Relaxed structures from a DFT study of these cases:
- bulk polar (Pca21) Hf0.5Zr0.5O2; ordered alloy, stress-free
- bulk hcp Ru; stress-free
- a shorted capacitor of polar (Pca21) Hf0.5Zr0.5O2 (111) between Ru(0001) electrodes; 6 cation planes thick, ordered alloy, hcp Ru strained to fit the film, abrupt single-domain model

They can include metastable forms, forms that only their symmetry keeps from distorting, and reference structures, such as a clean host or a free molecule. Many lattices were held, and may come from another functional. Learned potentials proposed many of the starting structures, and made any amorphous part.

A periodic stack of film and electrode (10 Hf, 46 O, 42 Ru, 4 Y and 10 Zr atoms), relaxed in r2SCAN+rVV10 with its third lattice vector free:
112
Lattice="-3.4862 6.227 0 -7.2698 0 0 -1.7466 1.6531 31.0049" pbc="T T T"
Hf -8.949 3.237 0.146
O -3.517 2.01 0.476
O -6.933 2.953 0.949
O -9.033 5.399 0.911
O -0.641 0.41 1.694
O -4.589 3.777 1.912
O -6.808 6.24 2.057
O -9.129 3.217 2.246
Hf -3.555 2.058 2.731
O -5.472 1.184 2.764
Zr -7.28 2.111 2.871
Zr -8.668 5.291 2.979
Hf -5.164 5.359 3.065
O -6.936 4.126 3.49
O -1.756 1.226 3.792
O -3.219 5.121 3.867
O -4.097 2.548 4.622
O -8.07 5.861 4.947
O -6.826 2.135 5.056
O -5.348 5.341 5.199
O -8.961 3.314 5.666
Hf -7.012 4.159 5.721
Zr -3.501 4.23 5.826
Zr -1.404 1.182 5.897
Hf -5.158 1.268 6.009
O -10.428 6.243 6.43
O -3.211 1.025 6.822
O -5.222 3.349 6.752
O -7.572 4.646 7.603
O -8.088 1.749 7.876
O -3.036 4.247 8.011
O -5.343 1.235 8.138
O -5.175 5.417 8.654
Hf -10.499 6.284 8.658
Zr -6.98 6.354 8.768
Zr -4.885 3.298 8.876
Hf -8.638 3.368 8.97
O -3.161 2.134 9.413
O -8.707 5.48 9.701
O -6.698 3.108 9.774
O -7.552 0.563 10.519
O -4.357 3.791 10.89
O -6.56 6.388 10.956
O -8.837 3.354 11.098
Hf -3.22 2.17 11.664
Zr -7.005 2.224 11.751
Zr -8.363 5.399 11.788
O -5.141 1.317 11.858
Hf -4.895 5.478 11.935
O -6.678 4.267 12.337
O -10.223 5.235 12.55
O -1.457 1.322 12.578
O -3.433 2.514 13.75
O -6.716 2.238 13.928
O -8.2 5.658 13.981
O -5.017 5.404 14.052
Y -2.975 4.575 14.653
Y -1.317 1.341 14.803
Y -4.983 1.351 14.819
Y -6.749 4.29 14.759
O -8.632 3.404 15.54
O -10.314 6.521 15.843
Ru -6.568 1.59 17.626
Ru -4.021 2.537 17.614
Ru -8.628 3.427 17.602
Ru -5.952 4.338 17.654
Ru -10.698 5.298 17.653
Ru -7.97 6.132 17.674
Ru -5.537 6.96 17.697
Ru -2.921 3.723 19.643
Ru -3.514 1.061 19.703
Ru -8.146 1.953 19.673
Ru -5.534 2.83 19.679
Ru -7.564 4.599 19.678
Ru -4.961 5.487 19.707
Ru -9.593 6.393 19.707
Ru -6.609 1.653 21.788
Ru -3.969 2.555 21.787
Ru -8.641 3.432 21.781
Ru -6.02 4.316 21.792
Ru -10.66 5.207 21.781
Ru -8.055 6.092 21.796
Ru -5.424 6.997 21.789
Ru -8.164 1.929 23.923
Ru -5.524 2.827 23.912
Ru -2.936 3.717 23.929
Ru -7.579 4.603 23.913
Ru -4.951 5.504 23.933
Ru -9.621 6.37 23.931
Ru -6.977 7.277 23.937
Ru -6.586 1.658 26.006
Ru -8.651 3.432 26.01
Ru -6.022 4.319 26.001
Ru -8.032 6.088 26.029
Ru -3.993 2.53 26.06
Ru -10.698 5.19 26.059
Ru -5.438 6.99 26.089
Ru -5.527 2.804 28.031
Ru -7.544 4.606 27.998
Ru -9.583 6.358 28.009
Ru -8.059 2.031 28.051
Ru -2.918 3.658 28.075
Ru -5.005 5.485 28.119
Ru -7.06 7.243 28.149
O -9.562 6.111 29.974
O -2.825 3.282 30.122
O -7.393 2.725 30.166
O -5.035 5.845 30.227
O -7.209 6.999 30.525
Hf -5.279 7.848 30.849
Zr -6.939 4.841 30.883
Zr -9.088 7.867 30.922

A periodic stack of film and electrode (10 Hf, 46 O, 42 Ru, 4 Y and 10 Zr atoms), relaxed in r2SCAN+rVV10 with its third lattice vector free:
112
Lattice="-3.4862 6.227 0 -7.2698 0 0 -0.4235 1.0257 30.9867" pbc="T T T"
Y -8.939 3.286 0.021
O -3.362 2.085 0.504
O -7.031 2.485 0.655
O -8.911 5.354 0.746
O -0.708 0.332 1.757
O -4.661 3.725 1.978
O -6.819 6.256 2.161
O -1.827 3.249 2.302
O -5.491 1.167 2.715
Hf -3.541 2.071 2.741
Zr -7.336 2.046 2.853
Zr -8.662 5.281 2.932
Hf -5.175 5.332 3.099
O -6.95 4.078 3.464
O -1.753 1.225 3.846
O -3.212 5.094 3.894
O -4.102 2.505 4.643
O -8.091 5.808 4.944
O -6.83 2.093 5.056
O -5.362 5.311 5.228
O -8.966 3.267 5.728
Hf -7.027 4.116 5.701
Zr -3.499 4.198 5.814
Zr -1.404 1.144 5.921
Hf -5.161 1.225 6.006
O -10.43 6.21 6.461
O -3.222 0.987 6.838
O -5.226 3.31 6.756
O -7.571 4.608 7.61
O -8.081 1.713 7.921
O -3.04 4.216 8.019
O -5.353 1.198 8.154
O -5.178 5.397 8.621
Hf -10.503 6.239 8.665
Zr -6.988 6.31 8.767
Zr -4.892 3.271 8.851
Hf -8.644 3.352 8.961
O -3.165 2.099 9.406
O -8.715 5.437 9.723
O -6.695 3.108 9.804
O -0.326 0.508 10.568
O -4.27 3.875 10.817
O -6.519 6.304 10.964
O -8.825 3.327 11.115
O -5.177 1.273 11.583
Hf -3.236 2.134 11.583
Zr -7.002 2.183 11.709
Zr -8.358 5.377 11.819
Hf -4.842 5.453 11.946
O -6.599 4.203 12.397
O -1.493 1.331 12.68
O -10.164 5.302 12.782
O -3.903 2.77 13.378
O -7.665 5.993 13.78
O -6.582 2.17 13.878
O -5.019 5.482 14.147
O -8.619 3.497 14.472
Hf -6.714 4.24 14.551
Zr -3.23 4.257 14.696
Hf -4.876 1.349 14.782
Zr -1.061 1.28 14.761
O -10.009 6.342 15.371
O -2.959 1.622 15.476
O -5.033 3.368 15.513
Ru -9.412 6.583 17.434
Ru -3.135 1.325 17.499
Ru -5.257 3.166 17.536
Ru -7.309 4.865 17.524
Ru -7.865 2.259 17.552
Ru -2.577 4.003 17.592
Ru -4.659 5.768 17.566
Ru -4.771 1.598 19.517
Ru -7.376 0.728 19.567
Ru -2.136 2.485 19.592
Ru -6.811 3.404 19.592
Ru -4.167 4.273 19.588
Ru -8.828 5.172 19.591
Ru -6.222 6.044 19.563
Ru -3.226 1.31 21.659
Ru -7.858 2.203 21.684
Ru -5.244 3.08 21.669
Ru -2.629 3.986 21.691
Ru -7.281 4.879 21.687
Ru -4.665 5.764 21.671
Ru -9.313 6.667 21.669
Ru -4.751 1.605 23.82
Ru -2.155 2.479 23.8
Ru -6.798 3.393 23.809
Ru -4.193 4.267 23.811
Ru -8.817 5.154 23.824
Ru -6.237 6.05 23.808
Ru -10.869 6.937 23.812
Ru -7.878 2.229 25.906
Ru -5.253 3.091 25.909
Ru -2.618 3.953 25.905
Ru -4.715 5.752 25.891
Ru -9.288 6.646 25.882
Ru -3.205 1.304 25.953
Ru -7.275 4.874 26.009
Ru -10.893 6.872 27.832
Ru -4.819 1.647 27.944
Ru -4.102 4.322 27.909
Ru -2.108 2.501 27.967
Ru -6.804 3.306 28.006
Ru -8.876 5.156 27.974
Ru -6.205 6.099 28.071
O -3.329 5.478 29.513
O -5.8 2.231 29.751
O -5.788 6.323 30.251
Y -7.581 1.231 30.791
Y -5.575 4.233 30.843
Y -4.083 1.125 30.859
